Relaxed structures: monolayer BiOCl on Ta(110)

The learned potential PET-MAD placed the sheet on the contact. DFT then relaxed the sheet and the contact's outer planes.

The sheet on a slab of the contact (Bi10Cl10O10Ta40), relaxed in r2SCAN+rVV10:
70
Lattice="3.8515 3.8515 0 -11.5544 7.7029 0 0 0 28.7983" pbc="T T F"
Ta -0.77 2.118 7.018
Ta 2.311 3.274 7.018
Ta -3.081 3.659 7.018
Ta 0 4.814 7.018
Ta -5.392 5.2 7.018
Ta -2.311 6.355 7.018
Ta -7.703 6.74 7.018
Ta -4.622 7.896 7.018
Ta -10.014 8.281 7.018
Ta -6.933 9.436 7.018
Ta 0 0 9.315
Ta -2.311 1.541 9.315
Ta 0.77 2.696 9.315
Ta -4.622 3.081 9.315
Ta -1.541 4.237 9.315
Ta -6.933 4.622 9.315
Ta -3.852 5.777 9.315
Ta -9.243 6.162 9.315
Ta -6.162 7.318 9.315
Ta -8.473 8.858 9.315
Ta -0.77 2.118 11.663
Ta 2.311 3.274 11.663
Ta -3.081 3.659 11.663
Ta 0 4.814 11.663
Ta -5.392 5.2 11.663
Ta -2.311 6.355 11.663
Ta -7.703 6.74 11.663
Ta -4.622 7.896 11.663
Ta -10.014 8.281 11.663
Ta -6.933 9.436 11.663
Ta -9.244 6.164 13.806
Ta -0.81 6.929 13.95
Ta -2.272 1.546 13.951
Ta 0.806 2.673 14.006
Ta -3.887 5.802 14.004
Ta -6.155 7.268 13.987
Ta -8.481 8.909 13.989
Ta -1.541 4.236 14.1
Ta -11.522 7.715 14.091
Ta -3.114 8.463 14.091
Cl 0.351 4.222 16.119
Cl -3.436 4.268 16.121
Cl -7.313 8.098 16.344
Cl 0.286 0.329 16.594
Cl -3.369 8.172 16.596
Bi -1.544 2.303 17.846
Bi 2.29 2.304 17.776
Bi -9.243 6.176 17.838
Bi -5.371 6.195 17.78
Bi -1.541 6.193 17.847
O -3.468 2.322 19.044
O -1.542 4.249 19.038
O 0.354 2.317 19.059
O 2.264 4.245 19.058
O -5.347 4.252 19.059
O -7.31 6.198 19.07
O -3.437 6.181 19.062
O -9.252 8.083 19.072
O -5.384 8.121 19.074
O -7.326 10.005 19.067
Bi -11.177 8.076 20.337
Bi -7.318 8.102 20.344
Bi -3.46 8.127 20.34
Bi 0.382 4.233 20.351
Bi -3.465 4.264 20.352
Cl -1.555 2.311 21.721
Cl 2.275 2.323 21.719
Cl -9.244 6.176 21.741
Cl -5.358 6.176 21.72
Cl -1.527 6.185 21.722

The sheet on a slab of the contact (Bi10Cl10O10Ta50), relaxed in r2SCAN+rVV10:
80
Lattice="3.8515 3.8515 0 -11.5544 7.7029 0 0 0 31.196" pbc="T T F"
Ta 0 0 7.041
Ta -2.311 1.541 7.041
Ta 0.77 2.696 7.041
Ta -4.622 3.081 7.041
Ta -1.541 4.237 7.041
Ta -6.933 4.622 7.041
Ta -3.852 5.777 7.041
Ta -9.244 6.162 7.041
Ta -6.162 7.318 7.041
Ta -8.473 8.858 7.041
Ta -0.77 2.118 9.328
Ta 2.311 3.274 9.328
Ta -3.081 3.659 9.328
Ta 0 4.814 9.328
Ta -5.392 5.2 9.328
Ta -2.311 6.355 9.328
Ta -7.703 6.74 9.328
Ta -4.622 7.896 9.328
Ta -10.014 8.281 9.328
Ta -6.933 9.436 9.328
Ta 0 0 11.688
Ta -2.311 1.541 11.688
Ta 0.77 2.696 11.688
Ta -4.622 3.081 11.688
Ta -1.541 4.237 11.688
Ta -6.933 4.622 11.688
Ta -3.852 5.777 11.688
Ta -9.243 6.162 11.688
Ta -6.162 7.318 11.688
Ta -8.473 8.858 11.688
Ta -0.77 2.118 14.05
Ta 2.311 3.274 14.05
Ta -3.081 3.659 14.05
Ta 0 4.814 14.05
Ta -5.392 5.2 14.05
Ta -2.311 6.355 14.05
Ta -7.703 6.74 14.05
Ta -4.622 7.896 14.05
Ta -10.014 8.281 14.05
Ta -6.933 9.436 14.05
Ta -2.311 1.541 16.21
Ta -6.908 4.62 16.328
Ta -5.417 10.017 16.328
Ta 0.772 2.652 16.37
Ta -1.542 4.281 16.371
Ta -3.822 5.746 16.374
Ta -8.503 8.89 16.373
Ta -4.594 3.085 16.453
Ta 3.824 3.849 16.453
Ta -6.163 7.318 16.471
Cl -4.263 7.29 18.493
Cl -8.062 7.351 18.494
Cl -0.383 3.47 18.721
Cl -4.34 3.391 18.967
Cl -7.984 11.253 18.967
Bi -2.31 1.545 20.222
Bi 1.562 1.567 20.154
Bi -6.163 5.374 20.211
Bi -2.331 5.374 20.151
Bi -6.161 9.269 20.211
O -0.376 1.568 21.45
O -8.088 5.396 21.41
O -4.269 5.387 21.43
O -0.392 5.373 21.448
O -9.965 7.327 21.429
O -6.162 7.322 21.403
O -2.358 7.316 21.427
O -8.055 9.257 21.431
O -2.318 3.45 21.452
O 1.549 3.491 21.453
Bi -4.246 3.446 22.713
Bi -0.385 3.471 22.726
Bi 3.477 3.495 22.714
Bi -8.082 7.336 22.719
Bi -4.242 7.307 22.718
Cl -2.311 1.545 24.12
Cl -6.178 5.386 24.09
Cl -2.35 5.397 24.094
Cl -9.975 9.246 24.095
Cl -6.145 9.257 24.091
